Relaxed crystal structures

LiPtSbS3 (P212121), relaxed in r2SCAN+rVV10:
{"group": "P2_12_12_1", "cell": {"a": 7.815, "b": 12.829, "c": 4.889}, "sites": [["Li", "4a", 0.6284, 0.0624, 0.0273], ["Pt", "4a", 0.3811, 0.2476, 0.5125], ["Sb", "4a", 0.1401, 0.1299, 0.9503], ["S", "4a", 0.3744, 0.0864, 0.2863], ["S", "4a", 0.8921, 0.092, 0.2625], ["S", "4a", 0.1352, 0.2925, 0.2668]]}

MgIrSbS3 (P21), relaxed in r2SCAN+rVV10:
{"group": "P2_1", "cell": {"a": 5.948, "b": 6.161, "c": 6.186, "beta": 89.06}, "sites": [["Ir", "2a", 0.0017, 0, 0.7619], ["Mg", "2a", 0.4705, -0.017, 0.2369], ["Sb", "2a", 0.887, 0.1162, 0.375], ["S", "2a", 0.3782, 0.3971, 0.157], ["S", "2a", 0.6197, 0.5855, 0.3393], ["S", "2a", 0.0947, 0.8706, 0.1212]]}

Sc2Zr8Ir9AuSb10 (Cm), relaxed in r2SCAN+rVV10:
{"group": "Cm", "cell": {"a": 7.744, "b": 22.339, "c": 7.741, "beta": 109.43}, "sites": [["Au", "2a", 0.0011, 0, -0.001], ["Ir", "2a", 0.4988, 0, 0.5014], ["Ir", "4b", 0.0003, 0.0996, 0.4957], ["Ir", "4b", 0.5043, 0.0995, 0.0001], ["Ir", "4b", -0.0005, 0.2013, 0.0008], ["Ir", "4b", 0.5007, 0.1999, 0.4994], ["Zr", "2a", 0.1285, 0, 0.3795], ["Zr", "2a", 0.6207, 0, 0.8716], ["Sc", "4b", 0.1281, 0.1022, 0.872], ["Zr", "4b", 0.6247, 0.1006, 0.3754], ["Zr", "4b", 0.1265, 0.2007, 0.3749], ["Zr", "4b", 0.625, 0.2005, 0.8739], ["Sb", "2a", 0.8743, 0, 0.617], ["Sb", "2a", 0.383, 0, 0.1259], ["Sb", "4b", 0.8743, 0.1031, 0.1259], ["Sb", "4b", 0.3741, 0.1009, 0.626], ["Sb", "4b", 0.8771, 0.1993, 0.6262], ["Sb", "4b", 0.3736, 0.1992, 0.1233]]}

Zr10Ir9AuGe2Sb8 (Cm), relaxed in r2SCAN+rVV10:
{"group": "Cm", "cell": {"a": 7.705, "b": 22.231, "c": 7.702, "beta": 109.45}, "sites": [["Au", "2a", -0.0042, 0, 0.0043], ["Ir", "2a", 0.4992, 0, 0.5009], ["Ir", "4b", -0.0001, 0.0997, 0.4974], ["Ir", "4b", 0.503, 0.0998, 0], ["Ir", "4b", 0, 0.198, 0.0001], ["Ir", "4b", 0.5009, 0.1997, 0.4992], ["Zr", "2a", 0.1218, 0, 0.375], ["Zr", "2a", 0.6252, 0, 0.8783], ["Zr", "4b", 0.1239, 0.1015, 0.8759], ["Zr", "4b", 0.6282, 0.1008, 0.3721], ["Zr", "4b", 0.123, 0.1985, 0.3717], ["Zr", "4b", 0.6284, 0.1987, 0.877], ["Sb", "2a", 0.8714, 0, 0.6168], ["Sb", "2a", 0.3834, 0, 0.1285], ["Ge", "4b", 0.8706, 0.1037, 0.1295], ["Sb", "4b", 0.3758, 0.1, 0.6243], ["Sb", "4b", 0.8752, 0.2009, 0.6242], ["Sb", "4b", 0.376, 0.2005, 0.1246]]}

Hf4Zr6Ir9AuGe2Sb8 (Cm), relaxed in r2SCAN+rVV10:
{"group": "Cm", "cell": {"a": 7.689, "b": 22.192, "c": 7.686, "beta": 109.47}, "sites": [["Au", "2a", -0.0046, 0, 0.0048], ["Ir", "2a", 0.4981, 0, 0.502], ["Ir", "4b", 0.0009, 0.0991, 0.4989], ["Ir", "4b", 0.5016, 0.0992, -0.0009], ["Ir", "4b", 0.0005, 0.1975, -0.0004], ["Ir", "4b", 0.5009, 0.1996, 0.4992], ["Hf", "2a", 0.1218, 0, 0.3758], ["Hf", "2a", 0.6243, 0, 0.8783], ["Hf", "4b", 0.1241, 0.1013, 0.8758], ["Zr", "4b", 0.6281, 0.1006, 0.3722], ["Zr", "4b", 0.123, 0.1983, 0.3717], ["Zr", "4b", 0.6285, 0.1986, 0.877], ["Sb", "2a", 0.8717, 0, 0.6184], ["Sb", "2a", 0.3818, 0, 0.1283], ["Ge", "4b", 0.8712, 0.103, 0.1289], ["Sb", "4b", 0.3755, 0.0998, 0.6246], ["Sb", "4b", 0.8757, 0.2007, 0.6244], ["Sb", "4b", 0.3759, 0.2004, 0.124]]}
